Relaxed crystal structures

NaPd3Si2 (P6/mmm), relaxed in r2SCAN:
{"group": "P6/mmm", "cell": {"a": 5.608, "c": 3.692}, "sites": [["Na", "1a", 0, 0, 0], ["Si", "2c", "1/3", "2/3", 0], ["Pd", "3g", 0.5, 0, 0.5]]}

NaPd3Si2 (Imm2), relaxed in r2SCAN:
{"group": "Imm2", "cell": {"a": 7.062, "b": 9.743, "c": 5.693}, "sites": [["Na", "2a", 0, 0, 0], ["Na", "2b", 0, 0.5, 0.4346], ["Pd", "4c", 0.216, 0, 0.4842], ["Pd", "8e", 0.2009, 0.2494, 0.2279], ["Si", "4d", 0, 0.1907, 0.5549], ["Si", "4d", 0, 0.3452, 0.9213]]}

BaPd4Si4 (I4/m), relaxed in r2SCAN:
{"group": "I4/m", "cell": {"a": 9.065, "c": 4.089}, "sites": [["Ba", "2a", 0, 0, 0], ["Pd", "8h", 0.1561, 0.4216, 0], ["Si", "8h", 0.2229, 0.6712, 0]]}

NaPd4Si4 (I422), relaxed in r2SCAN:
{"group": "I422", "cell": {"a": 8.324, "c": 4.624}, "sites": [["Na", "2a", 0, 0, 0], ["Pd", "8j", 0.3824, 0.8824, 0.25], ["Si", "8j", 0.1805, 0.6805, 0.25]]}

NaPd4Si4 (I4/m), relaxed in r2SCAN:
{"group": "I4/m", "cell": {"a": 8.935, "c": 4.089}, "sites": [["Na", "2a", 0, 0, 0], ["Pd", "8h", 0.1497, 0.4173, 0], ["Si", "8h", 0.2248, 0.6685, 0]]}

CaPd3AlSi (P-6m2), relaxed in r2SCAN:
{"group": "P-6m2", "cell": {"a": 5.601, "c": 3.834}, "sites": [["Ca", "1a", 0, 0, 0], ["Si", "1c", "1/3", "2/3", 0], ["Al", "1e", "2/3", "1/3", 0], ["Pd", "3k", 0.4982, 0.5018, 0.5]]}

NaPd2PtSi2 (Imm2), relaxed in r2SCAN:
{"group": "Imm2", "cell": {"a": 7.045, "b": 9.713, "c": 5.728}, "sites": [["Na", "2a", 0, 0, 0], ["Na", "2b", 0, 0.5, 0.4366], ["Pt", "4c", 0.2152, 0, 0.486], ["Pd", "8e", 0.2017, 0.2487, 0.2297], ["Si", "4d", 0, 0.1917, 0.5567], ["Si", "4d", 0, 0.3509, 0.9295]]}

NaPd2PtGeSi (Imm2), relaxed in r2SCAN:
{"group": "Imm2", "cell": {"a": 7.134, "b": 9.838, "c": 5.809}, "sites": [["Na", "2a", 0, 0, 0], ["Na", "2b", 0, 0.5, 0.4315], ["Pt", "4c", 0.2039, 0, 0.4906], ["Pd", "8e", 0.2041, 0.2495, 0.231], ["Si", "4d", 0, 0.1912, 0.5464], ["Ge", "4d", 0, 0.3497, 0.9265]]}

Na2Pd3Pt3GeSi3 (Cm), relaxed in r2SCAN:
{"group": "Cm", "cell": {"a": 10.118, "b": 5.682, "c": 7.037, "beta": 90.04}, "sites": [["Na", "2a", 0, 0, 0.995], ["Na", "2a", -0.0022, 0, 0.5113], ["Pd", "2a", 0.4956, 0, 0.2125], ["Pd", "4b", 0.2483, 0.2467, 0.291], ["Pt", "2a", 0.4956, 0, 0.8107], ["Pt", "4b", 0.248, 0.2478, 0.7096], ["Si", "2a", 0.3013, 0, 0.0015], ["Ge", "2a", 0.6988, 0, 0.004], ["Si", "2a", 0.3744, 0, 0.5065], ["Si", "2a", 0.6227, 0, 0.5063]]}

NaMgPd3Pt3AlSi3 (Cm), relaxed in r2SCAN:
{"group": "Cm", "cell": {"a": 10.042, "b": 5.529, "c": 7.173, "beta": 89.75}, "sites": [["Na", "2a", 0, 0, 0.1], ["Mg", "2a", -0.0084, 0, 0.646], ["Pd", "2a", 0.4937, 0, 0.1905], ["Pd", "4b", 0.2453, 0.2478, 0.2702], ["Pt", "2a", 0.4918, 0, 0.7909], ["Pt", "4b", 0.2422, 0.2477, 0.6878], ["Si", "2a", 0.2971, 0, -0.0172], ["Al", "2a", 0.6972, 0, -0.0181], ["Si", "2a", 0.3743, 0, 0.4836], ["Si", "2a", 0.6173, 0, 0.4814]]}

Sr2Pd5Pt2CuSi8 (C2), relaxed in r2SCAN:
{"group": "C2", "cell": {"a": 11.826, "b": 11.754, "c": 4.618, "beta": 90.16}, "sites": [["Sr", "4c", 0.2492, 0, 0.2829], ["Pd", "2a", 0, 0.5645, 0], ["Pd", "2a", 0, 0.9299, 0], ["Pd", "2b", 0, 0.079, 0.5], ["Pd", "4c", 0.1778, 0.2494, 0.9992], ["Pt", "4c", 0.1731, 0.7492, 0.501], ["Cu", "2b", 0, 0.4283, 0.5], ["Si", "2a", 0, 0.1387, 0], ["Si", "2a", 0, 0.3616, 0], ["Si", "2b", 0, 0.6322, 0.5], ["Si", "2b", 0, 0.8676, 0.5], ["Si", "4c", 0.1108, 0.7475, 0.0007], ["Si", "4c", 0.1161, 0.2587, 0.4978]]}

SrPd5Pt3TlSi8 (P1), relaxed in r2SCAN:
{"group": "P1", "cell": {"a": 8.342, "b": 8.365, "c": 4.619, "alpha": 90.01, "beta": 90.02, "gamma": 90.3}, "sites": [["Sr", "1a", -0.0011, -0.0008, 0.0076], ["Tl", "1a", 0.4991, 0.5008, 0.9107], ["Pt", "1a", 0.1748, 0.6769, 0.2538], ["Pd", "1a", 0.8233, 0.3272, 0.2539], ["Pt", "1a", 0.3223, 0.1759, 0.2537], ["Pd", "1a", 0.6727, 0.8208, 0.2531], ["Pd", "1a", 0.8183, 0.6764, 0.7473], ["Pd", "1a", 0.1773, 0.3231, 0.7457], ["Pt", "1a", 0.6805, 0.1756, 0.7459], ["Pd", "1a", 0.3242, 0.8226, 0.7459], ["Si", "1a", 0.3834, 0.8882, 0.2493], ["Si", "1a", 0.6124, 0.1138, 0.2494], ["Si", "1a", 0.1148, 0.3867, 0.2491], ["Si", "1a", 0.8862, 0.6161, 0.2508], ["Si", "1a", 0.6145, 0.8903, 0.7498], ["Si", "1a", 0.3877, 0.1121, 0.7502], ["Si", "1a", 0.89, 0.387, 0.7509], ["Si", "1a", 0.1086, 0.6134, 0.7502]]}

SrPd5Pt3TlSi8 (Pm), relaxed in r2SCAN:
{"group": "Pm", "cell": {"a": 8.352, "b": 4.611, "c": 8.384, "beta": 90.32}, "sites": [["Sr", "1a", 0, 0, 0], ["Pd", "1a", 0.3283, 0, 0.1792], ["Pd", "1b", 0.1741, 0.5, 0.3136], ["Pd", "1b", 0.3116, 0.5, 0.827], ["Pd", "1b", 0.6809, 0.5, 0.1728], ["Pd", "1b", 0.8228, 0.5, 0.682], ["Pt", "1a", 0.1752, 0, 0.6692], ["Pt", "1a", 0.6698, 0, 0.8206], ["Pt", "1a", 0.8201, 0, 0.3282], ["Tl", "1b", 0.4975, 0.5, 0.4992], ["Si", "1a", 0.1145, 0, 0.384], ["Si", "1a", 0.3843, 0, 0.8814], ["Si", "1a", 0.6134, 0, 0.1137], ["Si", "1a", 0.8802, 0, 0.6139], ["Si", "1b", 0.1066, 0.5, 0.6089], ["Si", "1b", 0.3867, 0.5, 0.1084], ["Si", "1b", 0.6089, 0.5, 0.8886], ["Si", "1b", 0.8892, 0.5, 0.3878]]}

Na2Pd3Pt3GeSi3 (Pm), relaxed in r2SCAN:
{"group": "Pm", "cell": {"a": 7.06, "b": 9.867, "c": 5.78, "beta": 90.03}, "sites": [["Na", "1a", 0.995, 0, 0], ["Na", "1b", 0.5089, 0.5, 0.4972], ["Na", "1b", 0.9954, 0.5, 0.4335], ["Na", "1a", 0.5075, 0, 0.9381], ["Pd", "1a", 0.223, 0, 0.4829], ["Pd", "1b", 0.2943, 0.5, 0.9878], ["Pd", "2c", 0.2136, 0.2461, 0.2327], ["Pd", "2c", 0.2973, 0.248, 0.7265], ["Pt", "1a", 0.7855, 0, 0.4826], ["Pt", "1b", 0.7035, 0.5, 0.9897], ["Pt", "2c", 0.8023, 0.2477, 0.231], ["Pt", "2c", 0.6965, 0.2477, 0.7259], ["Si", "2c", 0.0002, 0.1873, 0.5492], ["Si", "2c", 0.5039, 0.3078, 0.0493], ["Ge", "2c", 0.0017, 0.3465, 0.9218], ["Si", "2c", 0.5047, 0.1558, 0.4237]]}

Na2Pd3Pt3GeSi3 (Cmmm), relaxed in r2SCAN:
{"group": "Cmmm", "cell": {"a": 5.656, "b": 10.114, "c": 14.095}, "sites": [["Na", "2a", 0, 0, 0], ["Na", "4k", 0, 0, 0.2584], ["Na", "2d", 0, 0, 0.5], ["Ge", "4i", 0, 0.3006, 0], ["Pd", "4l", 0, 0.5, 0.1042], ["Pd", "8m", 0.25, 0.25, 0.1495], ["Si", "8n", 0, 0.3759, 0.2528], ["Pt", "8m", 0.25, 0.25, 0.359], ["Pt", "4l", 0, 0.5, 0.4024], ["Si", "4j", 0, 0.3028, 0.5]]}
